Relaxed crystal structures

Sm4HgS2 (Cmcm), relaxed in r2SCAN+rVV10:
{"group": "Cmcm", "cell": {"a": 4.03, "b": 13.167, "c": 13.862}, "sites": [["Sm", "4a", 0, 0, 0], ["Sm", "4c", 0, 0.4361, 0.25], ["Sm", "8f", 0, 0.2688, 0.6169], ["Hg", "4c", 0, 0.1121, 0.25], ["S", "8f", 0, 0.3658, 0.0602]]}

CaGdHg2 (Fm-3m), relaxed in r2SCAN+rVV10:
{"group": "Fm-3m", "cell": {"a": 7.423}, "sites": [["Ca", "4a", 0, 0, 0], ["Gd", "4b", 0.5, 0.5, 0.5], ["Hg", "8c", 0.25, 0.25, 0.25]]}

Gd2IrHg (P4/mmm), relaxed in r2SCAN+rVV10:
{"group": "P4/mmm", "cell": {"a": 3.495, "c": 7.497}, "sites": [["Gd", "2g", 0, 0, 0.2224], ["Ir", "1c", 0.5, 0.5, 0], ["Hg", "1d", 0.5, 0.5, 0.5]]}

Gd2IrHg (Fm-3m), relaxed in r2SCAN+rVV10:
{"group": "Fm-3m", "cell": {"a": 7.124}, "sites": [["Ir", "4a", 0, 0, 0], ["Hg", "4b", 0.5, 0.5, 0.5], ["Gd", "8c", 0.25, 0.25, 0.25]]}

HgCo2S4 (Fd-3m), relaxed in r2SCAN+rVV10:
{"group": "Fd-3m", "origin": 2, "cell": {"a": 9.815}, "sites": [["Hg", "8a", 0.125, 0.125, 0.125], ["Co", "16d", 0.5, 0.5, 0.5], ["S", "32e", 0.2702, 0.2702, 0.2702]]}

Gd2Rh2Hg (P4/mbm), relaxed in r2SCAN+rVV10:
{"group": "P4/mbm", "cell": {"a": 7.47, "c": 3.733}, "sites": [["Gd", "4g", 0.1677, 0.6677, 0], ["Rh", "4h", 0.3647, 0.8647, 0.5], ["Hg", "2b", 0, 0, 0.5]]}

EuPdHg2 (Cmcm), relaxed in r2SCAN+rVV10:
{"group": "Cmcm", "cell": {"a": 4.328, "b": 10.341, "c": 8.043}, "sites": [["Eu", "4c", 0, 0.0693, 0.25], ["Pd", "4c", 0, 0.7797, 0.25], ["Hg", "8f", 0, 0.3614, 0.0528]]}
